Relaxed structures: Ag(001) on Ti-ended Ti2SnC(0001) (211 MAX structure)

The metal film is strained to fit the substrate, and the learned potential PET-MAD placed it. DFT then relaxed the substrate's upper half and the film's two nearest planes, with the rest of the film rigid.

The substrate's slab alone (18 C, 18 Sn and 36 Ti atoms), relaxed in r2SCAN+rVV10:
72
Lattice="4.7342 2.7333 0 -4.7342 13.6664 0 0 0 31.3844" pbc="T T F"
Sn 0.005 1.819 5.5
Sn -1.573 4.552 5.5
Sn 1.583 4.552 5.5
Sn 0.005 7.286 5.5
Sn -1.573 10.019 5.5
Sn 1.583 10.019 5.5
Sn -3.151 12.752 5.5
Sn 0.005 12.752 5.5
Sn -1.573 15.486 5.5
Ti 1.578 0.911 7.999
Ti 0 3.644 7.999
Ti 3.156 3.644 7.999
Ti -1.578 6.378 7.999
Ti 1.578 6.378 7.999
Ti -3.156 9.111 7.999
Ti 0 9.111 7.999
Ti -1.578 11.844 7.999
Ti 0 14.577 7.999
C 0 0 9.098
C 1.578 2.733 9.098
C 0 5.467 9.098
C 3.156 5.467 9.098
C -1.578 8.2 9.098
C 1.578 8.2 9.098
C -3.156 10.933 9.098
C 0 10.933 9.098
C -1.578 13.666 9.098
Ti 0 1.822 10.214
Ti 3.156 1.822 10.214
Ti -1.578 4.555 10.214
Ti 1.578 4.556 10.214
Ti 0 7.289 10.214
Ti -1.578 10.022 10.214
Ti 1.578 10.022 10.214
Ti -3.156 12.755 10.214
Ti 0 12.755 10.214
Sn 1.578 0.911 12.525
Sn 0 3.644 12.525
Sn 3.156 3.644 12.525
Sn -1.578 6.378 12.525
Sn 1.578 6.378 12.525
Sn -3.156 9.111 12.525
Sn 0 9.111 12.525
Sn -1.578 11.844 12.525
Sn 0 14.578 12.525
Ti 0 1.822 14.841
Ti 3.156 1.822 14.841
Ti -1.578 4.555 14.841
Ti 1.578 4.555 14.841
Ti 0 7.288 14.841
Ti -1.578 10.022 14.841
Ti 1.578 10.022 14.841
Ti -3.156 12.755 14.841
Ti 0 12.755 14.841
C 0 0 15.992
C 1.578 2.733 15.992
C 0 5.466 15.992
C 3.156 5.466 15.992
C -1.578 8.2 15.992
C 1.578 8.2 15.992
C -3.156 10.933 15.992
C 0 10.933 15.992
C -1.578 13.666 15.992
Ti 1.578 0.911 17.037
Ti 0 3.644 17.037
Ti 3.156 3.644 17.037
Ti -1.578 6.378 17.037
Ti 1.578 6.377 17.037
Ti -3.156 9.111 17.037
Ti 0 9.111 17.037
Ti -1.578 11.844 17.037
Ti 0 14.577 17.037

The strained film alone (40 Ag atoms), relaxed in r2SCAN+rVV10:
40
Lattice="4.7342 2.7333 0 -4.7342 13.6664 0 0 0 31.3844" pbc="T T F"
Ag 1.437 1.229 19.11
Ag 3.804 2.595 19.11
Ag 0.016 3.689 19.11
Ag 2.384 5.055 19.11
Ag -1.404 6.149 19.11
Ag 0.963 7.515 19.11
Ag -2.824 8.609 19.11
Ag -0.457 9.975 19.11
Ag -1.877 12.435 19.11
Ag 0.49 13.802 19.11
Ag -0.455 1.776 21.241
Ag 1.912 3.142 21.241
Ag 0.491 5.602 21.241
Ag 2.858 6.969 21.241
Ag -0.929 8.062 21.241
Ag 1.438 9.429 21.241
Ag -2.349 10.522 21.241
Ag 0.018 11.889 21.241
Ag -3.769 12.982 21.241
Ag -1.402 14.349 21.241
Ag 1.439 1.229 23.412
Ag 3.806 2.596 23.412
Ag 0.019 3.689 23.412
Ag 2.386 5.056 23.412
Ag -1.401 6.149 23.412
Ag 0.966 7.516 23.412
Ag -2.821 8.609 23.412
Ag -0.454 9.976 23.412
Ag -1.875 12.436 23.412
Ag 0.492 13.802 23.412
Ag -0.454 1.776 25.45
Ag 1.913 3.143 25.45
Ag 0.492 5.603 25.45
Ag 2.86 6.969 25.45
Ag -0.928 8.062 25.45
Ag 1.439 9.429 25.45
Ag -2.348 10.522 25.45
Ag 0.019 11.889 25.45
Ag -3.768 12.982 25.45
Ag -1.401 14.349 25.45
